Relaxed structures: amorphous Ti76Hf24 oxide

A learned potential made each cell by melting and quenching, and DFT then relaxed it at 0 K.

A cell of the glass, with its volume free (Hf8O66Ti25), relaxed in r2SCAN+rVV10:
99
Lattice="10.5067 0 0 0 10.5067 0 0 0 10.5067" pbc="T T T"
O 7.759 6.358 0.02
Ti 3.125 7.78 0.01
O 3.632 9.461 0.021
Ti 6.981 4.459 0.248
Ti 9.424 7.074 0.182
O 2.833 5.78 0.253
O 10.399 1.829 0.441
O 4.103 3.626 0.417
Ti 4.925 1.878 0.474
O 8.751 3.875 0.458
O 2.817 1.326 0.754
O 1.27 3.713 0.927
O 5.018 7.418 0.899
Ti 7.9 9.762 0.903
O 6.508 2.784 1
O 9.484 8.961 1.016
O 2.113 8.104 1.508
Hf 8.533 2.172 1.624
O 5.064 0.484 1.719
O 10.143 6.728 1.736
Ti 1.132 1.862 1.819
Hf 2.934 4.461 1.864
O 6.441 5.363 1.925
Hf 3.101 9.929 1.979
O 1.106 10.409 2.065
O 6.992 8.618 2.299
O 7.661 0.481 2.374
Ti 5.694 7.407 2.6
Hf 0.356 8.404 2.678
O 10.133 1.981 2.969
O 3.312 6.117 3.044
O 2.148 2.973 3.117
O 4.585 3.803 3.191
O 4.726 8.915 3.242
Ti 6.049 10.344 3.244
O 7.618 3.116 3.315
Ti 6.26 4.484 3.53
O 3.038 0.614 3.63
O 9.453 9.132 3.924
O 5.552 1.567 4.045
O 2.123 8.712 3.996
O 0.574 6.79 4.112
O 6.21 6.382 4.242
Hf 3.643 2.368 4.46
Ti 2.475 6.718 4.499
Ti 0.07 2.187 4.808
O 9.995 3.838 4.835
O 7.022 10.449 4.858
Ti 7.126 2.074 4.958
O 0.698 0.324 5.149
Ti 2.325 10.169 5.171
Ti 8.808 9.941 5.318
O 8.901 1.443 5.37
O 6.552 3.829 5.351
O 1.975 5.206 5.513
Hf 10.393 5.599 5.608
O 1.761 2.587 5.768
O 3.679 7.249 5.812
O 3.843 0.742 5.919
O 4.068 3.617 5.996
O 8.414 5.847 5.966
Ti 6.931 6.718 6.073
O 7.756 8.461 6.12
O 6.389 1.968 6.848
O 0.39 7.184 6.927
O 2.142 9.218 6.865
Ti 2.466 3.832 6.972
O 5.722 5.592 6.972
O 9.632 9.719 7.04
Ti 5.708 3.843 7.185
Ti 3.499 7.952 7.425
O 4.913 9.026 7.382
Hf 5.062 0.471 7.519
O 0.354 4.62 7.489
O 2.654 5.525 8.027
Ti 8.071 8.866 8.008
Ti 0.567 9.074 7.994
O 7.265 10.503 7.953
O 7.014 7.304 8.07
O 4.136 3.573 8.301
Ti 0.919 6.195 8.33
O 3.321 0.714 8.457
O 9.259 2.39 8.54
Ti 7.637 1.763 8.75
O 1.645 2.826 8.754
O 6.903 3.536 8.823
O 4.334 7.108 9.006
O 1.903 7.826 8.972
O 9.619 8.149 8.999
O 0.796 10.403 9.139
O 5.571 1.303 9.439
Ti 3.918 5.037 9.446
Ti 2.041 1.164 9.477
Hf 10.476 3.569 9.728
Ti 6.159 7.254 9.729
O 5.695 5.384 9.791
O 10.432 5.677 9.812
O 7.084 8.883 9.992
O 8.069 0.893 10.457

A cell of the glass, with its volume free (Hf8O66Ti25), relaxed in r2SCAN+rVV10:
99
Lattice="10.37 0 0 0 10.37 0 0 0 10.37" pbc="T T T"
Hf 5.875 8.061 0.045
O 4.057 4.587 0.432
O 10.085 7.351 0.834
Ti 8.528 10.282 0.95
Ti 4.537 0.632 1.005
Ti 1.43 0.778 0.955
O 7.673 8.614 1.147
O 2.072 6.144 1.247
O 6.466 6.455 1.151
O 8.686 5.428 1.333
Ti 0.192 5.5 1.323
O 10.251 9.943 1.311
O 6.568 0.556 1.364
O 6.536 3.813 1.441
Ti 3.178 7.511 1.827
O 3.05 0.058 1.905
O 4.909 8.686 1.884
O 4.76 2.212 1.977
Ti 4.698 4.049 2.004
Ti 8.083 7.052 2.12
O 8.743 1.508 2.165
Ti 6.943 2.164 2.231
O 0.413 3.78 2.224
O 1.132 1.298 2.759
O 1.956 8.333 2.914
O 4.167 6.594 3.022
O 3.233 4.187 3.18
O 0.34 6.021 3.17
O 9.171 7.955 3.419
Ti 9.759 2.514 3.481
Ti 1.523 4.587 3.594
Ti 2.116 10.223 3.646
O 8.355 3.641 3.699
O 6.925 6.974 3.652
Ti 5.239 8.251 3.714
O 5.578 4.547 3.859
O 6.523 1.942 3.965
O 6.616 9.366 4.18
O 3.917 9.467 4.22
Hf 0.766 7.559 4.509
O 0.504 9.646 4.46
Ti 4.149 5.489 4.736
O 0.79 3.426 4.809
O 2.184 5.935 4.78
Ti 8.017 7.974 4.869
O 9.414 1.516 5.014
Ti 7.024 4.031 5.044
O 2.357 0.529 5.351
Hf 6.933 0.64 5.435
O 4.687 7.282 5.365
O 8.436 9.612 5.673
O 3.358 3.974 5.846
O 9.613 7.242 5.835
Ti 0.406 0.531 5.937
O 2.115 8.252 5.945
O 8.211 4.961 6.056
Ti 3.465 9.337 6.114
O 5.589 5.191 6.221
O 6.561 2.75 6.374
O 5.285 10.356 6.379
Ti 1.606 3.745 6.509
O 7.198 7.558 6.686
O 1.347 2.01 7.032
O 0.54 5.089 7.17
Ti 9.29 5.899 7.278
Ti 5.513 6.848 7.283
O 10.341 9.977 7.338
O 7.459 0.613 7.456
Hf 4.586 3.865 7.518
O 4.358 8.321 7.69
Hf 8.455 9.099 7.685
O 4.246 1.868 7.859
O 9.415 2.676 7.856
O 2.79 10.196 7.88
O 4.005 5.753 8.079
Ti 5.534 0.092 8.305
Hf 7.455 2.455 8.297
O 2.605 3.7 8.385
Ti 2.594 1.658 8.526
O 9.46 7.547 8.505
O 6.144 3.928 8.806
O 8.696 5.056 8.833
O 6.706 9.076 8.853
O 6.287 6.563 9.024
O 1.661 7.353 9.001
Ti 2.954 8.654 9.038
O 6.134 1.355 9.417
Ti 9.963 3.29 9.412
Hf 2.665 5.527 9.641
O 9.051 9.877 9.584
Ti 0.096 8.457 9.904
O 4.55 9.735 9.883
O 0.725 1.879 9.987
O 0.74 4.743 10.038
O 8.345 2.943 10.167
Hf 7.17 5.009 10.216
O 1.728 9.509 10.196
O 3.128 1.476 10.329
O 3.841 7.361 10.297

A cell of the glass, with its volume free (Hf8O66Ti25), relaxed in r2SCAN+rVV10:
99
Lattice="10.3484 0 0 0 10.3484 0 0 0 10.3484" pbc="T T T"
Hf 0.358 9.688 0.103
O 8.548 9.874 0.142
O 8.785 5.117 0.178
O 4.298 10.224 0.209
O 0.584 3.642 0.405
O 8.63 2.582 0.541
Ti 4.181 1.702 0.572
Ti 6.969 6.139 0.859
Ti 3.859 8.371 0.939
Ti 2.096 5.283 1.075
O 2.041 8.918 1.165
O 5.545 7.313 1.273
Ti 1.517 2.184 1.41
O 0.439 0.839 1.524
O 3.189 3.809 1.49
O 6.891 0.711 1.602
Hf 9.395 4.165 1.843
O 2.944 6.776 1.845
O 0.531 5.892 1.987
O 9.91 8.69 1.955
O 3.065 1.208 2.081
O 5.277 2.51 2.123
Ti 8.258 9.616 2.082
O 7.897 5.581 2.435
Hf 1.23 7.8 2.669
O 4.399 9.024 2.782
O 0.746 3.29 2.861
O 5.391 5.302 2.928
O 7.212 8.478 2.891
Ti 6.758 1.848 3.075
O 8.002 3.216 3.11
Ti 4.301 3.828 3.132
O 8.53 0.598 3.4
Ti 3.597 0.203 3.542
Hf 5.568 7.376 3.482
O 2.042 9.623 3.665
O 2.763 4.736 3.837
Ti 7.017 4.782 4.066
O 5.697 0.759 4.221
O 3.294 2.351 4.238
O 5.693 3.359 4.522
Ti 1.534 3.189 4.556
O 1.847 7.333 4.607
O 6.863 6.375 4.752
O 0.293 1.927 4.933
Ti 9.395 0.601 4.989
O 10.328 9.333 5.015
O 4.31 6.402 5.101
O 9.604 6.717 5.16
Ti 2.566 5.836 5.29
O 5.407 8.483 5.264
O 3.512 0.26 5.418
O 0.857 4.657 5.493
O 8.198 4.241 5.6
O 8.051 9.317 5.604
Ti 6.361 9.967 5.565
Hf 1.946 9.309 5.724
O 7.978 1.512 5.836
Hf 4.39 2.09 6.063
Ti 9.576 5.324 6.288
Ti 9.373 8.19 6.312
O 3.027 3.642 6.415
O 1.158 0.506 6.752
Ti 4.809 7.151 6.787
O 5.626 0.502 6.92
Ti 7.745 2.898 6.965
O 0.875 8.099 7.065
O 3.427 8.571 7.113
O 5.95 3.126 7.245
O 2.918 6.213 7.205
O 8.625 6.663 7.378
O 5.485 5.735 7.705
O 5.984 8.361 7.8
O 3.573 1.262 7.864
O 0.576 5.604 7.851
O 8.955 4.052 7.982
Ti 2.202 4.462 7.991
O 8.952 9.147 7.97
O 1.069 3.018 8.19
Ti 1.721 1.13 8.295
O 8.141 1.857 8.535
Ti 2.011 7.591 8.494
Hf 4.495 9.83 8.48
Ti 5.404 4.242 8.761
Ti 7.502 8.834 8.907
O 3.695 3.988 8.985
O 1.958 9.694 9.008
Hf 9.497 6.28 9.14
O 0.079 1.088 9.335
Ti 9.72 2.814 9.303
O 6.39 10.23 9.318
O 3.757 7.949 9.494
O 2.122 5.817 9.702
O 0.407 7.738 9.664
O 5.704 2.288 9.899
O 7.788 7.318 9.958
Ti 7.295 1.342 10.151
O 2.541 1.882 10.158
O 6.111 4.885 10.324

A cell of the glass, with its volume free (Hf8O66Ti25), relaxed in r2SCAN+rVV10:
99
Lattice="10.5404 0 0 0 10.5404 0 0 0 10.5404" pbc="T T T"
O 7.646 4.073 0.145
O 7.168 6.702 0.336
Ti 5.208 7.459 0.447
O 10.463 2.608 0.583
O 7.574 1.451 0.687
Ti 3.921 9.982 0.849
O 5.016 3.151 1.048
Ti 9.327 1.177 1.103
O 9.982 5.056 1.229
O 4.383 6.018 1.225
O 5.692 9.141 1.344
O 1.953 9.739 1.374
Ti 8.338 6.381 1.725
Ti 0.715 8.33 1.65
O 2.118 4.097 1.79
Hf 6.948 3.148 1.981
Ti 3.929 4.479 2.022
Ti 0.438 3.68 2.086
O 9.748 10.309 2.118
O 3.792 0.724 2.362
O 1.649 7.159 2.498
O 9.503 7.787 2.493
O 8.942 2.542 2.618
O 7.904 4.938 2.71
O 6.916 7.15 2.749
O 1.163 1.829 2.837
O 3.856 8.694 2.826
Ti 2 0.272 2.934
O 5.562 4.318 3.065
O 6.243 1.697 3.243
Ti 5.721 8.67 3.275
O 3.31 5.34 3.64
Ti 9.31 9.321 3.642
O 7.52 9.378 3.836
O 0.8 9.594 3.795
Ti 4.648 1.306 3.981
O 0.323 3.727 4.03
Hf 3.072 7.313 3.998
O 3.537 2.918 4.111
Hf 6.565 5.666 4.19
O 5.167 7.215 4.401
Ti 9.283 2.613 4.524
O 5.258 10.081 4.482
O 2.606 0.681 4.68
O 8.743 0.877 4.672
Ti 1.733 2.527 4.722
O 7.88 3.766 4.954
Ti 3.689 4.543 5.292
Hf 6.99 0.227 5.442
O 8.044 6.368 5.353
O 2.294 8.395 5.506
O 9.745 8.858 5.496
O 0.462 1.485 5.585
O 5.482 1.649 5.752
O 5.417 4.512 5.865
O 3.227 6.22 5.911
Hf 1.085 9.981 5.919
O 2.252 3.731 6.171
O 9.807 3.391 6.406
Ti 8.692 4.86 6.403
O 7.171 9.043 6.528
Ti 8.703 7.794 6.645
O 9.956 6.2 6.879
O 2.643 0.04 7.148
O 7.559 1.319 7.163
Hf 6.015 2.923 7.224
Ti 2.815 7.558 7.159
O 4.369 8.423 7.388
O 10.271 0.102 7.519
Ti 10.216 1.966 7.553
O 7.568 4.273 7.672
O 7.27 6.833 7.736
O 1.229 8.381 7.812
O 3.905 2.609 7.956
Ti 6.066 8.315 7.986
O 1.336 2.295 8.221
O 2.218 6.041 8.224
Ti 2.16 4.1 8.349
O 9.358 8.24 8.279
Ti 2.761 1.007 8.564
Hf 0.214 6.602 8.714
O 9.138 2.407 8.969
O 5.497 4.443 8.962
O 0.466 4.522 9.017
O 6.076 2.015 9.082
Ti 0.108 9.574 9.127
O 6.535 9.632 9.101
Hf 7.597 0.778 9.173
Ti 6.989 5.651 9.205
O 5.468 6.945 9.248
O 8.979 5.741 9.393
O 1.474 0.043 9.544
Ti 4.643 3.051 9.787
O 2.959 3.87 9.911
O 3.939 0.801 10.103
Ti 9.414 4.042 10.127
O 9.323 10.512 10.088
O 0.38 7.94 10.394
O 3.76 8.448 10.438

A cell of the glass, with its volume free (Hf8O66Ti25), relaxed in r2SCAN+rVV10:
99
Lattice="10.3529 0 0 0 10.3529 0 0 0 10.3529" pbc="T T T"
O 1.52 3.128 0.09
Hf 4.683 3.929 0.052
O 3.656 2.075 0.574
Hf 7.585 2.272 0.611
O 7.317 8.523 0.579
O 7.43 4.364 0.773
O 0.342 5.513 0.756
Ti 6.393 6.756 0.793
O 10.286 8.683 0.81
O 9.589 3.202 1.202
O 5.62 0.038 1.299
O 2.466 7.475 1.263
O 5.079 5.444 1.471
Ti 0.988 3.932 1.562
Ti 1.497 9.255 1.617
O 5.76 2.835 1.819
O 1.02 0.768 1.851
O 8.232 1.106 2.016
Ti 4.429 1.364 2.087
O 5.168 7.806 2.168
O 7.378 6.413 2.298
O 2.461 4.972 2.398
Ti 3.7 6.55 2.51
O 3.208 10.286 2.503
Hf 6.551 4.498 2.92
Ti 5.968 9.333 3.035
Hf 9.325 2.179 3.243
O 0.981 3.011 3.236
O 1.016 8.808 3.298
O 3.374 2.289 3.394
O 8.3 3.816 3.355
Ti 1.908 1.027 3.453
O 7.711 9.046 3.496
O 5.559 0.679 3.724
O 4.504 5.205 3.875
O 9.695 6.844 3.917
O 2.969 7.425 3.935
Ti 7.97 7.125 4.027
Hf 2.716 4.059 4.249
O 0.191 0.866 4.45
O 6.911 5.737 4.642
O 8.02 1.41 4.659
O 5.998 3.345 4.716
Ti 0.929 7.509 4.67
O 5.269 8.585 4.669
O 1.258 5.376 4.884
O 2.615 10.322 5.062
Ti 6.168 1.621 5.256
Hf 8.699 9.972 5.312
Ti 3.504 8.728 5.36
O 1.896 2.648 5.744
Ti 5.43 5.076 5.676
O 7.882 7.988 5.715
O 0.154 9.093 5.851
O 9.302 3.693 6.02
O 3.662 4.47 6.099
O 2.142 7.67 6.154
O 6.862 10.185 6.216
Ti 0.181 5.039 6.322
Hf 1.205 0.736 6.385
O 4.628 1.657 6.376
O 10.206 6.78 6.517
Ti 6.223 8.518 6.583
O 5.599 6.635 6.677
O 9.56 0.93 6.905
O 4.321 8.911 7.028
O 6.46 4.451 7.144
O 6.977 2.005 7.17
Ti 2.619 3.449 7.326
Ti 8.091 3.464 7.332
Ti 0.772 8.071 7.611
O 1.257 4.58 7.739
O 1.799 9.685 7.724
O 1.99 1.774 8.116
Ti 5.292 1.871 8.061
O 8.564 5.172 8.089
Ti 6.826 6.143 8.165
O 6.882 8.109 8.261
O 4.059 3.308 8.485
O 9.464 9.177 8.458
Ti 9.121 0.735 8.684
O 2.4 7.539 8.719
Ti 3.453 9.089 8.83
O 4.866 0.265 8.867
O 8.757 2.848 9.066
O 0.075 6.984 9.131
O 5.73 5.668 9.473
O 6.086 2.711 9.592
O 7.56 0.51 9.651
O 0.088 0.928 9.805
Ti 9.106 8.146 9.945
O 4.786 8.293 9.878
Ti 1.86 1.4 9.952
O 8.027 6.516 10.008
Hf 9.098 4.757 10.083
O 3.021 5.214 10.08
Ti 6.084 9.608 10.056
Ti 1.828 6.465 10.175
O 2.497 9.962 10.243
